Relaxed structures: Fm-3m CaO(100) on Fdd2 Ag2O3(010)

5 cells of CaO(100) on 3 of Ag2O3(010), with [01-3] along [103]; the film is strained by +1.4% and −2.2% in the plane and +0.5% along its normal. The learned potential PET-MAD placed the film on the substrate, for up to three pairs of terminations. DFT then relaxed up to 6 Å on each side of the interface, with the rest of the substrate held and the rest of the film rigid, and the same atoms of each slab alone.

The interface (42 Ag, 40 Ca and 103 O atoms), relaxed in r2SCAN+rVV10:
185
Lattice="-5.4313 -5.2388 0 5.4313 -5.2388 0 0 0 53.76" pbc="T T F"
O -1.008 -7.849 6.781
O 2.613 -7.849 6.781
O 0.802 -2.61 6.781
Ag -2.392 -6.54 7.252
Ag 1.229 -6.54 7.252
Ag -0.582 -1.301 7.252
O -3.829 -5.215 7.527
O -0.208 -5.215 7.527
O 3.413 -5.215 7.527
Ag -0.824 -9.043 8.343
Ag -2.635 -3.804 8.343
Ag 0.986 -3.804 8.343
O 0.573 -7.695 8.928
O -1.238 -2.456 8.928
O 2.383 -2.456 8.928
O -2.232 -5.063 9.937
O 1.389 -5.063 9.937
O 5.01 -5.063 9.937
Ag -3.621 -6.485 10.423
Ag 0 -6.485 10.423
Ag 3.621 -6.485 10.423
O -1.263 -7.86 11.048
O 2.358 -7.86 11.048
O 0.548 -2.621 11.048
Ag -0.022 -9.259 11.633
Ag -1.832 -4.02 11.633
Ag 1.789 -4.02 11.633
O -4.035 -5.419 12.091
O -0.414 -5.419 12.091
O 3.207 -5.419 12.091
O 0.492 -8.039 13.19
O -1.319 -2.8 13.19
O 2.302 -2.8 13.19
Ag -0.901 -6.622 13.651
Ag 2.72 -6.622 13.651
Ag 0.909 -1.383 13.651
O -2.153 -5.239 14.253
O 1.468 -5.239 14.253
O 5.089 -5.239 14.253
Ag 0.909 -9.094 14.855
Ag -0.901 -3.855 14.855
Ag 2.72 -3.855 14.855
O -1.319 -7.678 15.316
O 2.302 -7.678 15.316
O 0.492 -2.439 15.316
O -4.035 -5.058 16.415
O -0.414 -5.058 16.415
O 3.207 -5.058 16.415
Ag -1.806 -6.475 16.876
Ag 1.815 -6.475 16.876
Ag 0.004 -1.236 16.876
O 0.562 -7.858 17.478
O -1.248 -2.619 17.478
O 2.373 -2.619 17.478
Ag -3.617 -4.003 18.079
Ag 0.004 -4.003 18.079
Ag 3.625 -4.003 18.079
O -2.224 -5.419 18.541
O 1.397 -5.419 18.541
O 5.018 -5.419 18.541
O -1.319 -8.039 19.64
O 2.302 -8.039 19.64
O 0.492 -2.8 19.64
Ag -2.712 -6.622 20.101
Ag 0.909 -6.622 20.101
Ag -0.901 -1.384 20.101
O -3.964 -5.239 20.703
O -0.343 -5.239 20.703
O 3.278 -5.239 20.703
Ag -0.901 -9.094 21.305
Ag -2.712 -3.855 21.305
Ag 0.909 -3.855 21.305
O 0.492 -7.678 21.765
O -1.319 -2.439 21.765
O 2.302 -2.439 21.765
O -2.224 -5.058 22.865
O 1.397 -5.058 22.865
O 5.018 -5.058 22.865
Ag -3.62 -6.462 23.328
Ag 0.015 -6.476 23.345
Ag 3.633 -6.472 23.333
O -1.232 -7.861 23.928
O 2.397 -7.865 23.941
O 0.562 -2.616 23.893
Ag 0.008 -9.245 24.528
Ag -1.779 -4.018 24.522
Ag 1.826 -3.98 24.499
O -4.059 -5.41 25.02
O -0.404 -5.432 25.035
O 3.213 -5.401 25.004
O -1.261 -2.833 26.034
O 2.355 -2.724 25.974
O 0.487 -8.131 26.122
Ag 2.73 -6.659 26.523
Ag -0.817 -6.61 26.648
Ag 0.941 -1.401 26.576
O 1.561 -5.265 27.327
O -2.072 -5.264 27.498
O 5.096 -5.375 27.567
Ag 2.928 -3.883 27.645
Ag 0.985 -9.163 27.843
Ag -0.862 -3.712 27.858
O 2.37 -7.79 28.064
O 0.716 -2.575 28.131
O -1.235 -7.71 28.22
Ca -1.99 -5.858 29.823
O -4.175 -4.552 29.882
O -0.928 -3.707 29.998
Ca 0.12 -1.391 29.972
Ca 1.262 -4.636 30.099
Ca 2.307 -7.65 30.237
Ca -0.946 -8.741 30.273
O 3.424 -5.579 30.258
O 2.303 -2.557 30.342
O 0.186 -6.688 30.367
Ca -0.925 -3.581 32.525
O 0.133 -1.442 32.502
O -0.895 -8.803 32.596
O 2.356 -7.77 32.57
Ca 0.121 -6.667 32.601
O -2.051 -5.623 32.575
Ca 3.415 -5.633 32.584
Ca -4.164 -4.615 32.577
O 1.221 -4.594 32.573
Ca 2.294 -2.486 32.569
Ca -0.935 -8.789 34.958
Ca 2.324 -7.742 34.958
O 0.152 -6.694 34.958
Ca -2.021 -5.646 34.958
O 3.41 -5.646 34.958
O -4.193 -4.598 34.958
Ca 1.238 -4.598 34.958
O -0.935 -3.55 34.958
O 2.324 -2.503 34.958
Ca 0.152 -1.455 34.958
O -0.935 -8.789 37.366
O 2.324 -7.742 37.366
Ca 0.152 -6.694 37.366
O -2.021 -5.646 37.366
Ca 3.41 -5.646 37.366
Ca -4.193 -4.598 37.366
O 1.238 -4.598 37.366
Ca -0.935 -3.55 37.366
Ca 2.324 -2.503 37.366
O 0.152 -1.455 37.366
Ca -0.935 -8.789 39.773
Ca 2.324 -7.742 39.773
O 0.152 -6.694 39.773
Ca -2.021 -5.646 39.773
O 3.41 -5.646 39.773
O -4.193 -4.598 39.773
Ca 1.238 -4.598 39.773
O -0.935 -3.55 39.773
O 2.324 -2.503 39.773
Ca 0.152 -1.455 39.773
O -0.935 -8.789 42.181
O 2.324 -7.742 42.181
Ca 0.152 -6.694 42.181
O -2.021 -5.646 42.181
Ca 3.41 -5.646 42.181
Ca -4.193 -4.598 42.181
O 1.238 -4.598 42.181
Ca -0.935 -3.55 42.181
Ca 2.324 -2.503 42.181
O 0.152 -1.455 42.181
Ca -0.935 -8.789 44.576
Ca 2.324 -7.741 44.576
O 0.153 -6.693 44.565
Ca -2.022 -5.645 44.576
O 3.412 -5.646 44.565
O -4.192 -4.598 44.565
Ca 1.237 -4.598 44.576
O -0.933 -3.55 44.565
O 2.325 -2.502 44.565
Ca 0.151 -1.454 44.576
O -0.934 -8.791 46.915
O 2.325 -7.743 46.915
Ca 0.152 -6.695 46.949
O -2.02 -5.648 46.915
Ca 3.41 -5.647 46.949
Ca -4.194 -4.599 46.949
O 1.239 -4.6 46.915
Ca -0.935 -3.551 46.949
Ca 2.324 -2.504 46.949
O 0.152 -1.457 46.915

The strained slab of Fm-3m CaO(100) alone (40 Ca and 40 O atoms), relaxed in r2SCAN+rVV10:
80
Lattice="-5.4313 -5.2388 0 5.4313 -5.2388 0 0 0 30.24" pbc="T T F"
Ca -0.936 -8.778 6.751
Ca 2.323 -7.73 6.751
O 0.15 -6.682 6.773
Ca -2.022 -5.634 6.751
O 3.409 -5.634 6.773
O -4.195 -4.587 6.773
Ca 1.237 -4.587 6.751
O -0.936 -3.539 6.773
O 2.323 -2.491 6.773
Ca 0.15 -1.444 6.751
O -0.936 -8.777 9.107
O 2.323 -7.73 9.107
Ca 0.15 -6.682 9.117
O -2.022 -5.634 9.107
Ca 3.409 -5.634 9.117
Ca -4.194 -4.587 9.117
O 1.236 -4.586 9.107
Ca -0.936 -3.539 9.117
Ca 2.323 -2.491 9.117
O 0.15 -1.443 9.107
Ca -0.936 -8.777 11.51
Ca 2.323 -7.729 11.51
O 0.15 -6.681 11.51
Ca -2.022 -5.634 11.51
O 3.409 -5.634 11.51
O -4.195 -4.586 11.51
Ca 1.236 -4.586 11.51
O -0.936 -3.538 11.51
O 2.323 -2.49 11.51
Ca 0.15 -1.442 11.51
O -0.936 -8.777 13.917
O 2.323 -7.729 13.917
Ca 0.15 -6.681 13.917
O -2.022 -5.634 13.917
Ca 3.409 -5.634 13.917
Ca -4.195 -4.586 13.917
O 1.236 -4.586 13.917
Ca -0.936 -3.538 13.917
Ca 2.323 -2.49 13.917
O 0.15 -1.442 13.917
Ca -0.936 -8.777 16.325
Ca 2.323 -7.729 16.325
O 0.15 -6.681 16.325
Ca -2.022 -5.634 16.325
O 3.409 -5.634 16.325
O -4.195 -4.586 16.325
Ca 1.236 -4.586 16.325
O -0.936 -3.538 16.325
O 2.323 -2.49 16.325
Ca 0.15 -1.442 16.325
O -0.936 -8.777 18.732
O 2.323 -7.729 18.732
Ca 0.15 -6.681 18.732
O -2.022 -5.634 18.732
Ca 3.409 -5.634 18.732
Ca -4.195 -4.586 18.732
O 1.236 -4.586 18.732
Ca -0.936 -3.538 18.732
Ca 2.323 -2.49 18.732
O 0.15 -1.442 18.732
Ca -0.937 -8.776 21.128
Ca 2.322 -7.728 21.128
O 0.151 -6.681 21.117
Ca -2.023 -5.633 21.128
O 3.41 -5.633 21.117
O -4.194 -4.585 21.117
Ca 1.236 -4.585 21.128
O -0.935 -3.538 21.117
O 2.324 -2.49 21.117
Ca 0.149 -1.442 21.128
O -0.935 -8.779 23.467
O 2.323 -7.731 23.467
Ca 0.15 -6.682 23.5
O -2.022 -5.635 23.467
Ca 3.409 -5.635 23.5
Ca -4.195 -4.587 23.5
O 1.237 -4.588 23.467
Ca -0.936 -3.539 23.5
Ca 2.323 -2.491 23.5
O 0.151 -1.444 23.467
